Relaxed structures from a DFT study of AlH3Cl adsorbed on Rh(111)

They can include metastable forms and reference structures, such as a clean host or a free molecule. Learned potentials proposed many of the starting structures, and made any amorphous part.

A slab (AlClH3Rh64), relaxed in rev-vdW-DF2 with the first 32 atoms held:
69
Lattice="10.7803 0 0 -5.3901 9.336 0 0 0 25" pbc="T T F"
Rh 0 1.556 6
Rh 2.695 1.556 6
Rh 5.39 1.556 6
Rh 8.085 1.556 6
Rh -1.347 3.89 6
Rh 1.347 3.89 6
Rh 4.043 3.89 6
Rh 6.738 3.89 6
Rh -2.695 6.224 6
Rh 0 6.224 6
Rh 2.695 6.224 6
Rh 5.39 6.224 6
Rh -4.043 8.558 6
Rh -1.348 8.558 6
Rh 1.348 8.558 6
Rh 4.043 8.558 6
Rh 1.347 0.778 8.2
Rh 4.043 0.778 8.2
Rh 6.738 0.778 8.2
Rh 9.433 0.778 8.2
Rh 0 3.112 8.2
Rh 2.695 3.112 8.2
Rh 5.39 3.112 8.2
Rh 8.085 3.112 8.2
Rh -1.347 5.446 8.2
Rh 1.347 5.446 8.2
Rh 4.043 5.446 8.2
Rh 6.738 5.446 8.2
Rh -2.695 7.78 8.2
Rh 0 7.78 8.2
Rh 2.695 7.78 8.2
Rh 5.39 7.78 8.2
Rh -0.002 0.006 10.362
Rh 2.697 0.016 10.375
Rh 5.376 0.016 10.373
Rh 8.075 0.006 10.361
Rh 1.356 2.338 10.373
Rh 4.036 2.338 10.399
Rh 6.717 2.338 10.373
Rh 9.427 2.334 10.369
Rh 0.005 4.665 10.366
Rh 2.695 4.659 10.372
Rh 5.378 4.658 10.375
Rh 8.069 4.666 10.367
Rh -1.354 7.016 10.367
Rh 1.345 7.007 10.369
Rh 4.037 7.001 10.362
Rh 6.728 7.008 10.369
Rh -0.03 1.563 12.53
Rh 8.097 1.564 12.529
Rh -1.36 3.901 12.528
Rh 1.308 3.913 12.532
Rh 6.751 3.908 12.53
Rh -2.7 6.226 12.528
Rh -0.015 6.229 12.528
Rh 2.674 6.247 12.529
Rh 5.39 6.244 12.528
Rh -4.06 8.548 12.528
Rh -1.356 8.537 12.53
Rh 1.347 8.544 12.529
Rh 4.034 8.563 12.524
Rh 2.627 1.53 12.635
Rh 5.445 1.524 12.641
Rh 4.031 3.963 12.634
H 5.747 1.345 14.217
H 2.291 1.376 14.206
H 3.993 4.335 14.203
Al 4.032 2.342 14.474
Cl 4.018 2.364 16.575

A slab (AlClH3Rh64), relaxed in rev-vdW-DF2 with the first 32 atoms held:
69
Lattice="10.7803 0 0 -5.3901 9.336 0 0 0 25" pbc="T T F"
Rh 0 1.556 6
Rh 2.695 1.556 6
Rh 5.39 1.556 6
Rh 8.085 1.556 6
Rh -1.347 3.89 6
Rh 1.347 3.89 6
Rh 4.043 3.89 6
Rh 6.738 3.89 6
Rh -2.695 6.224 6
Rh 0 6.224 6
Rh 2.695 6.224 6
Rh 5.39 6.224 6
Rh -4.043 8.558 6
Rh -1.348 8.558 6
Rh 1.348 8.558 6
Rh 4.043 8.558 6
Rh 1.347 0.778 8.2
Rh 4.043 0.778 8.2
Rh 6.738 0.778 8.2
Rh 9.433 0.778 8.2
Rh 0 3.112 8.2
Rh 2.695 3.112 8.2
Rh 5.39 3.112 8.2
Rh 8.085 3.112 8.2
Rh -1.347 5.446 8.2
Rh 1.347 5.446 8.2
Rh 4.043 5.446 8.2
Rh 6.738 5.446 8.2
Rh -2.695 7.78 8.2
Rh 0 7.78 8.2
Rh 2.695 7.78 8.2
Rh 5.39 7.78 8.2
Rh 2.689 -0.001 10.37
Rh 5.389 0.001 10.364
Rh 10.769 0 10.366
Rh 1.337 2.34 10.37
Rh 4.041 2.339 10.37
Rh 6.738 2.327 10.364
Rh 9.422 2.327 10.366
Rh 0 4.681 10.366
Rh 2.689 4.678 10.366
Rh 5.377 4.681 10.365
Rh 8.078 4.672 10.361
Rh -1.341 7.005 10.364
Rh 1.353 7.013 10.391
Rh 4.024 7.012 10.39
Rh 6.72 7.007 10.365
Rh 2.689 9.326 10.391
Rh -0.001 1.571 12.528
Rh 2.683 1.563 12.529
Rh 5.37 1.577 12.529
Rh 8.073 1.593 12.532
Rh -1.359 3.897 12.525
Rh 1.333 3.883 12.528
Rh 4.04 3.882 12.53
Rh 6.73 3.896 12.523
Rh -2.704 6.227 12.523
Rh -0.038 6.216 12.532
Rh 5.409 6.213 12.533
Rh -4.037 8.565 12.53
Rh -1.376 8.565 12.529
Rh 2.689 6.177 12.642
Rh 4.08 8.586 12.643
Rh 1.286 8.594 12.65
H 2.662 5.788 14.208
H 0.944 8.792 14.213
H 4.4 8.806 14.209
Al 2.681 7.787 14.498
Cl 2.683 7.784 16.597

A slab (AlClH3Rh64), relaxed in rev-vdW-DF2 with the first 32 atoms held:
69
Lattice="10.7803 0 0 -5.3901 9.336 0 0 0 25" pbc="T T F"
Rh 0 1.556 6
Rh 2.695 1.556 6
Rh 5.39 1.556 6
Rh 8.085 1.556 6
Rh -1.347 3.89 6
Rh 1.347 3.89 6
Rh 4.043 3.89 6
Rh 6.738 3.89 6
Rh -2.695 6.224 6
Rh 0 6.224 6
Rh 2.695 6.224 6
Rh 5.39 6.224 6
Rh -4.043 8.558 6
Rh -1.348 8.558 6
Rh 1.348 8.558 6
Rh 4.043 8.558 6
Rh 1.347 0.778 8.2
Rh 4.043 0.778 8.2
Rh 6.738 0.778 8.2
Rh 9.433 0.778 8.2
Rh 0 3.112 8.2
Rh 2.695 3.112 8.2
Rh 5.39 3.112 8.2
Rh 8.085 3.112 8.2
Rh -1.347 5.446 8.2
Rh 1.347 5.446 8.2
Rh 4.043 5.446 8.2
Rh 6.738 5.446 8.2
Rh -2.695 7.78 8.2
Rh 0 7.78 8.2
Rh 2.695 7.78 8.2
Rh 5.39 7.78 8.2
Rh 2.689 0.014 10.365
Rh 5.385 0.008 10.364
Rh 8.079 0.001 10.36
Rh 10.774 0.009 10.364
Rh -1.349 2.34 10.362
Rh 1.349 2.347 10.372
Rh 4.029 2.349 10.372
Rh 6.727 2.341 10.361
Rh -0.001 4.674 10.363
Rh 2.689 4.67 10.407
Rh 5.377 4.673 10.364
Rh 8.08 4.667 10.373
Rh -1.344 7.002 10.363
Rh 1.352 6.99 10.38
Rh 4.027 6.991 10.382
Rh 6.724 7.002 10.365
Rh -0.018 1.543 12.527
Rh 2.686 1.544 12.538
Rh 5.389 1.54 12.526
Rh 8.077 1.556 12.524
Rh -1.378 3.895 12.534
Rh 6.751 3.895 12.533
Rh -2.706 6.239 12.527
Rh -0.04 6.245 12.527
Rh 5.407 6.24 12.524
Rh -4.047 8.564 12.527
Rh -1.363 8.566 12.526
Rh 1.33 8.577 12.521
Rh 4.042 8.574 12.519
Rh 1.285 3.873 12.626
Rh 4.09 3.867 12.632
Rh 2.685 6.26 12.609
H 0.683 3.903 14.122
H 4.659 3.886 14.141
Al 2.679 4.071 14.653
Cl 2.675 6.319 15.047
H 2.675 3.316 16.044
